Relaxed point defects in CaPtAl3 (I4mm)

Each is one defect in a periodic cell, named by the atoms that it adds and removes. Nearby atoms may have rearranged, and its site needn't be the most stable one. Unless it was free, the lattice is the bulk crystal's, which may come from another functional.

One Al vacancy (Al29Ca10Pt10), relaxed in r2SCAN:
49
Lattice="-4.2276 -8.4553 0 -8.4553 4.2276 0 0 8.4553 -10.9799" pbc="T T T"
Al -6.334 2.115 -9.963
Al -6.349 6.341 -9.954
Al -2.112 6.343 -9.962
Al -6.342 10.58 -9.963
Al -10.569 6.337 -9.937
Al -6.341 0.002 -8.276
Al -8.451 2.111 -8.259
Al -4.228 2.114 -8.264
Al -10.569 4.221 -8.263
Al -6.35 4.224 -8.253
Al -2.114 4.229 -8.254
Al -4.229 6.335 -8.252
Al -6.328 8.462 -8.254
Al -8.457 10.572 -8.274
Al -8.454 6.344 -8.242
Pt -4.232 -0.002 -6.963
Pt -8.439 0 -6.914
Pt -8.465 4.22 -6.908
Pt -4.229 4.219 -6.912
Pt -8.451 8.469 -6.918
Ca -6.305 -2.065 -5.565
Ca -6.297 2.074 -5.568
Ca -2.154 2.068 -5.572
Ca -10.619 2.155 -5.565
Ca -6.34 6.343 -5.579
Al -4.24 -4.227 -4.463
Al -8.452 0.011 -4.459
Al -8.46 4.219 -4.455
Al -4.216 4.222 -4.457
Al -8.458 -2.12 -2.757
Al -4.238 -2.109 -2.755
Al -10.569 -0.003 -2.763
Al -6.328 0.004 -2.751
Al -2.126 -0.007 -2.753
Al -8.457 2.112 -2.751
Al -4.221 2.096 -2.756
Al -6.344 4.234 -2.756
Al -8.451 6.348 -2.758
Al -6.34 -4.228 -2.748
Pt -10.568 -2.111 -1.413
Pt -6.332 -2.094 -1.435
Pt -2.137 -2.103 -1.44
Pt -6.32 2.104 -1.442
Pt -2.126 2.093 -1.439
Ca -8.441 -4.214 -0.081
Ca -4.234 -4.235 -0.076
Ca -8.473 0.006 -0.076
Ca -4.236 0.001 -0.075
Ca -8.442 4.22 -0.105
